Relaxed surfaces of GaF3 (R-3c)

Miller indices refer to the conventional cell with roughly a = 5.0 Å, c = 13.0 Å. A slab's termination, or an adsorbate's site, needn't be the most stable one. Unless it was free, the lattice is the bulk crystal's, which may come from another functional.

A (01-12) slab (18 F and 6 Ga atoms), relaxed in r2SCAN+rVV10:
24
Lattice="4.8492 0 0 0 5.1917 0 0 0 24.5498" pbc="T T F"
F 1.797 2.762 6.996
F 3.496 4.509 8.184
F 4.05 1.873 8.259
Ga 2.463 2.916 8.602
Ga 4.847 0.346 8.89
F 1.564 1.281 9.192
F 0.963 4.001 9.186
F 3.024 3.087 10.454
F 4.115 0.497 10.571
F 0.896 2.255 11.802
F 1.516 4.841 11.791
Ga 0 0.662 12.275
Ga 2.425 3.258 12.275
F 3.954 4.261 12.748
F 3.333 1.676 12.759
F 0.734 0.828 13.979
F 1.825 3.429 14.096
F 3.285 0.044 15.357
F 3.886 2.516 15.364
Ga 0.002 0.979 15.66
Ga 2.386 3.6 15.948
F 0.799 4.644 16.291
F 1.354 2.008 16.366
F 3.052 3.755 17.554

A (10-10) slab (48 F and 16 Ga atoms), relaxed in r2SCAN+rVV10:
64
Lattice="4.8492 0 0 0 13.1165 0 0 0 24.0341" pbc="T T F"
F 3.16 2.701 5.975
F 1.689 9.26 5.975
F 0.838 1.118 7.203
F 0.752 5.54 7.151
F 4.012 7.676 7.203
F 4.098 12.099 7.151
Ga 2.311 2.137 7.342
Ga 2.539 8.695 7.342
F 3.309 1.158 8.491
F 1.725 3.379 8.527
Ga 0.056 6.452 8.472
F 1.541 7.716 8.491
F 3.124 9.937 8.527
Ga 4.793 13.01 8.472
F 3.301 5.476 8.699
F 1.548 12.034 8.699
F 0.617 1.086 9.841
F 4.232 7.645 9.841
F 0.884 5.488 9.891
F 3.965 12.046 9.891
F 3.928 3.285 10.042
Ga 2.421 4.428 9.98
F 0.921 9.843 10.042
Ga 2.429 10.986 9.98
F 1.525 3.254 11.154
F 3.325 9.812 11.154
Ga 4.842 2.156 11.262
Ga 0.008 8.714 11.262
F 3.084 5.474 11.381
F 1.765 12.032 11.381
F 3.302 1.094 11.485
F 1.547 7.653 11.485
F 0.877 1.092 12.55
F 3.972 7.65 12.55
F 4.19 3.27 12.653
F 0.659 9.828 12.653
Ga 2.417 0.03 12.772
Ga 2.432 6.589 12.772
F 0.9 5.49 12.881
F 3.949 12.049 12.881
F 3.345 5.459 13.992
F 1.504 12.018 13.992
F 1.541 3.257 14.143
Ga 0.004 4.316 14.054
F 3.309 9.815 14.143
Ga 4.845 10.874 14.054
F 3.042 1.1 14.193
F 1.807 7.658 14.193
F 3.973 3.268 15.335
F 0.876 9.827 15.335
F 0.884 1.028 15.543
F 0.7 5.365 15.507
F 3.965 7.586 15.543
F 4.15 11.924 15.507
Ga 2.369 2.292 15.562
Ga 2.481 8.851 15.562
Ga 4.735 0.049 16.692
Ga 0.114 6.608 16.692
F 3.262 1.068 16.831
F 1.587 7.626 16.831
F 1.673 3.204 16.883
F 3.176 9.762 16.883
F 4.114 6.043 18.059
F 0.735 12.601 18.059

A (10-14) slab (30 F and 10 Ga atoms), relaxed in r2SCAN+rVV10:
40
Lattice="4.8492 0 0 0 7.1041 0 0 0 26.1829" pbc="T T F"
F 3.362 0.654 6.565
F 1.487 4.207 6.565
Ga 2.482 0.297 8.007
Ga 2.367 3.849 8.007
F 1.77 2.057 8.095
F 3.079 5.609 8.095
F 3.971 3.297 8.82
F 0.878 6.849 8.82
F 3.358 0.637 9.623
F 1.491 4.189 9.623
Ga 0.028 0.016 10.519
F 0.637 1.805 10.546
Ga 4.822 3.568 10.519
F 4.212 5.357 10.546
F 3.284 3.011 11.433
F 1.566 6.563 11.433
F 3.976 0.313 12.168
F 0.873 3.865 12.168
F 1.796 1.534 13.091
Ga 2.425 3.31 13.091
F 3.053 5.086 13.091
Ga 2.425 6.862 13.091
F 3.976 2.755 14.015
F 0.873 6.307 14.015
F 3.284 0.057 14.75
F 1.566 3.609 14.75
F 0.637 1.263 15.637
F 4.212 4.815 15.637
Ga 0.028 3.052 15.664
Ga 4.822 6.604 15.664
F 3.358 2.431 16.56
F 1.491 5.983 16.56
F 0.878 3.323 17.363
F 3.971 6.875 17.363
F 1.77 1.011 18.087
F 3.079 4.563 18.087
Ga 2.482 2.771 18.176
Ga 2.367 6.323 18.176
F 3.362 2.414 19.618
F 1.487 5.966 19.618

A (11-26) slab (42 F and 14 Ga atoms), relaxed in r2SCAN+rVV10:
56
Lattice="7.1041 0 0 -3.31 7.7193 0 0 0 24.451" pbc="T T F"
F 0.834 3.472 6.292
F -0.99 5.228 6.925
F 2.924 4.843 6.97
Ga 0.928 4.855 7.306
F -2.55 7.272 7.272
F 3.534 1.412 7.645
F 1.178 6.622 7.626
Ga 4.481 5.409 7.715
F 5.999 0.887 8.714
F 4.849 3.884 8.75
Ga 4.144 0.374 8.917
Ga 0.612 0.275 9.057
F 0.553 4.498 9.077
F 3.7 6.179 9.192
F 1.23 2.027 9.281
F -0.929 7.319 9.255
F 3.973 1.723 10.275
F 2.749 4.01 10.344
F 1.405 6.978 10.363
Ga 0.994 3.409 10.587
Ga 4.536 3.467 10.591
F -0.789 2.862 10.773
F 0.42 0.145 10.929
F -1.969 5.21 11.001
F 0.67 4.853 11.761
F 1.526 2.32 12.01
F -0.565 7.219 12.11
Ga -2.342 6.611 12.225
Ga 1.21 6.611 12.225
F 2.986 6.004 12.341
F 4.205 3.183 12.441
F 5.061 0.65 12.69
F 0.595 0.294 13.45
F -1.794 5.359 13.522
F -0.584 2.641 13.678
Ga 1.194 2.037 13.86
Ga 4.736 2.095 13.864
F 2.981 1.494 14.107
F 1.016 6.245 14.088
F 1.758 3.781 14.176
F 4.5 3.476 15.17
F 3.35 5.904 15.196
F -1.279 7.044 15.259
F 5.177 1.005 15.374
Ga -1.986 5.229 15.394
Ga 1.587 5.13 15.534
F 0.881 1.619 15.701
F -0.268 4.616 15.737
Ga 1.25 0.094 16.736
F 2.197 4.092 16.806
F 1.242 6.601 16.825
Ga 4.803 0.649 17.145
F -2.134 5.951 17.179
F 6.721 0.276 17.526
F 2.807 0.661 17.481
F 4.897 2.031 18.159
